Relaxed structures: I4/mmm Sr2ZnN2(001) on Pm-3m SrTiO3(110)

3 cells of Sr2ZnN2(001) on 2 of SrTiO3(110), with [010] along [001]; the film is strained by +1.6% and −4.2% in the plane and +0.7% along its normal. The learned potential PET-MAD placed the film on the substrate, for up to three pairs of terminations. DFT then relaxed up to 6 Å on each side of the interface, with the rest of the substrate held and the rest of the film rigid, and the same atoms of each slab alone.

The interface (24 N, 42 O, 38 Sr, 14 Ti and 12 Zn atoms), relaxed in r2SCAN+rVV10:
130
Lattice="3.902 0 0 0 11.0365 0 0 0 60.48" pbc="T T F"
O 1.954 4.438 7.902
O 1.954 9.956 7.902
O 0.002 2.602 8.808
O 0.002 8.12 8.808
Ti 1.952 3.034 8.931
Ti 1.952 8.552 8.931
Sr 0.001 0.075 8.984
Sr 0.001 5.593 8.984
O 1.952 1.203 10.221
O 1.952 6.721 10.221
O 1.95 3.964 10.481
O 1.95 9.482 10.481
Ti 1.953 0.065 11.708
O 0 5.502 11.716
Ti 1.953 5.583 11.708
O 0 11.02 11.716
Sr 0.001 2.793 11.754
Sr 0.001 8.312 11.754
O 1.951 1.38 13.101
O 1.951 4.139 13.101
O 1.951 6.898 13.101
O 1.951 9.657 13.101
Sr 0 0 14.481
O 0 2.759 14.481
Ti 1.951 2.759 14.481
Sr 0 5.518 14.481
O 0 8.277 14.481
Ti 1.951 8.277 14.481
O 1.951 1.38 15.86
O 1.951 4.139 15.86
O 1.951 6.898 15.86
O 1.951 9.657 15.86
O 0 0 17.24
Ti 1.951 0 17.24
Sr 0 2.759 17.24
O 0 5.518 17.24
Ti 1.951 5.518 17.24
Sr 0 8.277 17.24
O 1.951 1.38 18.619
O 1.951 4.139 18.619
O 1.951 6.898 18.619
O 1.951 9.657 18.619
Sr 0 0 19.999
O 0 2.759 19.999
Ti 1.951 2.759 19.999
Sr 0 5.518 19.999
O 0 8.277 19.999
Ti 1.951 8.277 19.999
O 1.952 4.18 21.344
O 1.952 9.687 21.353
O 1.951 1.415 21.482
O 1.951 6.946 21.492
Sr 0 2.769 22.672
Sr 0 8.257 22.692
Ti 1.951 0.012 22.75
O 0.001 5.483 22.804
Ti 1.951 5.546 22.78
O 0 10.972 22.796
O 1.951 3.884 23.963
O 1.951 9.395 24.017
O 1.952 1.077 24.358
O 1.952 6.62 24.393
Ti 1.951 2.836 25.41
O 0.001 2.516 25.516
Ti 1.951 8.392 25.497
Sr 0.001 10.973 25.463
Sr 0.001 5.419 25.559
O 0.001 8.011 25.696
O 1.953 4.174 26.621
O 1.953 9.775 26.671
Sr 1.959 3.616 29.002
Sr 1.957 10.834 29.023
Sr 1.958 7.331 29.076
N 0.007 1.688 29.337
N 0.006 5.496 29.374
N 0.006 9.066 29.519
Zn 0.012 1.698 31.151
Zn 0.012 5.455 31.185
Zn 0.012 9.082 31.304
N 0.016 1.73 32.989
N 0.016 5.406 33.015
N 0.016 9.088 33.117
Sr 1.967 3.563 33.179
Sr 1.967 7.243 33.23
Sr 1.967 10.932 33.214
Sr 0.016 1.727 35.58
Sr 0.016 5.406 35.58
Sr 0.016 9.085 35.58
N 1.967 3.566 35.787
N 1.967 7.245 35.787
N 1.967 10.924 35.787
Zn 1.967 3.567 37.615
Zn 1.967 7.246 37.615
Zn 1.967 10.925 37.615
N 1.967 3.567 39.443
N 1.967 7.245 39.443
N 1.967 10.924 39.443
Sr 0.016 1.728 39.651
Sr 0.016 5.406 39.651
Sr 0.016 9.085 39.651
Sr 1.967 3.567 42.013
Sr 1.967 7.246 42.013
Sr 1.967 10.924 42.013
N 0.016 1.727 42.22
N 0.016 5.406 42.22
N 0.016 9.085 42.22
Zn 0.016 1.728 44.048
Zn 0.016 5.407 44.048
Zn 0.016 9.086 44.048
N 0.016 1.727 45.876
N 0.016 5.406 45.876
N 0.016 9.085 45.876
Sr 1.967 3.567 46.085
Sr 1.967 7.246 46.085
Sr 1.967 10.925 46.085
Sr 0.013 1.727 48.441
Sr 0.013 5.406 48.441
Sr 0.013 9.085 48.441
N 1.966 3.566 48.631
N 1.966 7.245 48.631
N 1.966 10.924 48.631
Zn 1.968 3.569 50.455
Zn 1.968 7.248 50.455
Zn 1.968 10.926 50.455
N 1.97 3.566 52.275
N 1.97 7.245 52.275
N 1.97 10.924 52.275
Sr 0.02 1.73 52.585
Sr 0.02 5.408 52.585
Sr 0.02 9.087 52.585

The strained slab of I4/mmm Sr2ZnN2(001) alone (24 N, 24 Sr and 12 Zn atoms), relaxed in r2SCAN+rVV10:
60
Lattice="3.902 0 0 0 11.0365 0 0 0 38.4" pbc="T T F"
Sr 1.968 3.564 7.492
Sr 1.972 7.242 7.492
Sr 1.97 10.921 7.492
N 0.017 1.724 7.742
N 0.017 5.402 7.742
N 0.018 9.081 7.743
Zn 0.018 1.723 9.566
Zn 0.018 5.401 9.566
Zn 0.019 9.08 9.567
N 0.019 1.721 11.388
N 0.019 5.4 11.388
N 0.019 9.078 11.389
Sr 1.971 3.56 11.601
Sr 1.971 7.239 11.601
Sr 1.972 10.918 11.601
Sr 0.02 1.72 13.946
Sr 0.02 5.399 13.946
Sr 0.02 9.078 13.946
N 1.971 3.559 14.153
N 1.971 7.238 14.153
N 1.971 10.917 14.153
Zn 1.971 3.56 15.981
Zn 1.971 7.239 15.981
Zn 1.971 10.918 15.981
N 1.971 3.56 17.809
N 1.971 7.239 17.809
N 1.971 10.917 17.809
Sr 0.02 1.721 18.017
Sr 0.02 5.399 18.017
Sr 0.02 9.078 18.017
Sr 1.971 3.56 20.38
Sr 1.971 7.239 20.38
Sr 1.971 10.918 20.38
N 0.02 1.72 20.587
N 0.02 5.399 20.587
N 0.02 9.078 20.587
Zn 0.02 1.721 22.415
Zn 0.02 5.4 22.415
Zn 0.02 9.079 22.415
N 0.02 1.72 24.243
N 0.02 5.399 24.243
N 0.02 9.078 24.243
Sr 1.971 3.56 24.451
Sr 1.971 7.239 24.451
Sr 1.971 10.918 24.451
Sr 0.017 1.72 26.808
Sr 0.017 5.399 26.808
Sr 0.017 9.078 26.808
N 1.97 3.559 26.998
N 1.97 7.238 26.998
N 1.97 10.917 26.998
Zn 1.972 3.562 28.822
Zn 1.972 7.241 28.822
Zn 1.972 10.919 28.822
N 1.974 3.559 30.642
N 1.974 7.238 30.642
N 1.974 10.917 30.642
Sr 0.025 1.722 30.951
Sr 0.025 5.401 30.951
Sr 0.025 9.08 30.951
